Relaxed structures: Bi(0001) on Ti-ended Ti2AlN(0001) (211 MAX structure)

The metal film is strained to fit the substrate, and the learned potential PET-MAD placed it. DFT then relaxed the substrate's upper half and the film's two nearest planes, with the rest of the film rigid.

The substrate's slab alone (32 Al, 32 N and 64 Ti atoms), relaxed in r2SCAN+rVV10:
128
Lattice="11.8837 0 0 -5.9419 10.2916 0 0 0 34.4803" pbc="T T F"
Al 0 1.715 5.5
Al 2.971 1.715 5.5
Al 5.942 1.715 5.5
Al 8.913 1.715 5.5
Al -1.485 4.288 5.5
Al 1.486 4.288 5.5
Al 4.456 4.288 5.5
Al 7.427 4.288 5.5
Al -2.971 6.861 5.5
Al 0 6.861 5.5
Al 2.971 6.861 5.5
Al 5.942 6.861 5.5
Al -4.456 9.434 5.5
Al -1.485 9.434 5.5
Al 1.485 9.434 5.5
Al 4.456 9.434 5.5
Ti 1.486 0.858 7.725
Ti 4.456 0.858 7.725
Ti 7.427 0.858 7.725
Ti 10.398 0.858 7.725
Ti 0 3.43 7.725
Ti 2.971 3.43 7.725
Ti 5.942 3.43 7.725
Ti 8.913 3.43 7.725
Ti -1.485 6.003 7.725
Ti 1.485 6.003 7.725
Ti 4.456 6.003 7.725
Ti 7.427 6.003 7.725
Ti -2.971 8.576 7.725
Ti 0 8.576 7.725
Ti 2.971 8.576 7.725
Ti 5.942 8.576 7.725
N 0 0 8.906
N 2.971 0 8.906
N 5.942 0 8.906
N 8.913 0 8.906
N -1.485 2.573 8.906
N 1.486 2.573 8.906
N 4.457 2.573 8.906
N 7.427 2.573 8.906
N -2.971 5.146 8.906
N 0 5.146 8.906
N 2.971 5.146 8.906
N 5.942 5.146 8.906
N -4.456 7.718 8.906
N -1.485 7.718 8.906
N 1.485 7.718 8.906
N 4.456 7.718 8.906
Ti 0 1.715 10.068
Ti 2.971 1.715 10.068
Ti 5.942 1.715 10.068
Ti 8.913 1.715 10.068
Ti -1.486 4.288 10.068
Ti 1.485 4.288 10.068
Ti 4.456 4.288 10.068
Ti 7.427 4.288 10.068
Ti -2.971 6.861 10.068
Ti 0 6.861 10.068
Ti 2.971 6.861 10.068
Ti 5.942 6.861 10.068
Ti -4.456 9.434 10.068
Ti -1.486 9.434 10.068
Ti 1.485 9.434 10.068
Ti 4.456 9.434 10.068
Al 1.486 0.858 12.303
Al 4.456 0.858 12.303
Al 7.427 0.858 12.303
Al 10.398 0.858 12.303
Al 0 3.431 12.303
Al 2.971 3.431 12.303
Al 5.942 3.431 12.303
Al 8.913 3.431 12.303
Al -1.485 6.003 12.303
Al 1.485 6.003 12.303
Al 4.456 6.003 12.303
Al 7.427 6.003 12.303
Al -2.971 8.576 12.303
Al 0 8.576 12.303
Al 2.971 8.576 12.303
Al 5.942 8.576 12.303
Ti -0.002 1.714 14.547
Ti 2.969 1.714 14.547
Ti 5.94 1.714 14.547
Ti 8.911 1.714 14.547
Ti -1.487 4.287 14.547
Ti 1.484 4.287 14.547
Ti 4.454 4.287 14.547
Ti 7.425 4.287 14.547
Ti -2.973 6.86 14.547
Ti -0.002 6.86 14.547
Ti 2.969 6.86 14.547
Ti 5.94 6.86 14.547
Ti -4.458 9.433 14.547
Ti -1.487 9.433 14.547
Ti 1.483 9.433 14.547
Ti 4.454 9.433 14.547
N 1.483 2.571 15.709
N 4.454 2.571 15.709
N 7.425 2.571 15.709
N 10.396 2.571 15.709
N -0.002 5.144 15.709
N 2.969 5.144 15.709
N 5.94 5.144 15.709
N 8.911 5.144 15.709
N -1.488 7.717 15.709
N 1.483 7.717 15.709
N 4.454 7.717 15.709
N 7.425 7.717 15.709
N -2.973 10.29 15.709
N -0.002 10.29 15.709
N 2.969 10.29 15.709
N 5.94 10.29 15.709
Ti 1.484 0.856 16.838
Ti 4.455 0.856 16.838
Ti 7.425 0.856 16.838
Ti 10.396 0.856 16.838
Ti -0.002 3.429 16.838
Ti 2.969 3.429 16.838
Ti 5.94 3.429 16.838
Ti 8.911 3.429 16.838
Ti -1.487 6.002 16.838
Ti 1.484 6.002 16.838
Ti 4.454 6.002 16.838
Ti 7.425 6.002 16.838
Ti -2.973 8.575 16.838
Ti -0.002 8.575 16.838
Ti 2.969 8.575 16.838
Ti 5.94 8.575 16.838

The strained film alone (42 Bi atoms), relaxed in r2SCAN+rVV10:
42
Lattice="11.8837 0 0 -5.9419 10.2916 0 0 0 34.4803" pbc="T T F"
Bi 4.691 0.299 18.945
Bi 8.935 1.77 18.945
Bi 1.295 3.24 18.945
Bi 5.54 4.71 18.945
Bi -2.1 6.18 18.945
Bi 2.144 7.65 18.945
Bi 6.388 9.121 18.945
Bi 2.144 0.79 20.57
Bi 6.388 2.26 20.57
Bi -1.252 3.73 20.57
Bi 2.992 5.2 20.57
Bi 7.237 6.671 20.57
Bi -0.403 8.141 20.57
Bi 3.841 9.611 20.57
Bi -0.402 1.279 23.068
Bi 3.842 2.749 23.068
Bi 8.086 4.22 23.068
Bi 0.447 5.69 23.068
Bi 4.691 7.16 23.068
Bi -2.949 8.63 23.068
Bi 1.296 10.1 23.068
Bi 4.691 0.299 24.681
Bi 8.935 1.769 24.681
Bi 1.296 3.239 24.681
Bi 5.54 4.71 24.681
Bi -2.1 6.18 24.681
Bi 2.145 7.65 24.681
Bi 6.389 9.12 24.681
Bi 2.145 0.789 27.079
Bi 6.389 2.259 27.079
Bi -1.251 3.729 27.079
Bi 2.993 5.2 27.079
Bi 7.238 6.67 27.079
Bi -0.402 8.14 27.079
Bi 3.842 9.61 27.079
Bi -0.402 1.279 28.692
Bi 3.842 2.749 28.692
Bi 8.086 4.22 28.692
Bi 0.447 5.69 28.692
Bi 4.691 7.16 28.692
Bi -2.949 8.63 28.692
Bi 1.296 10.1 28.692
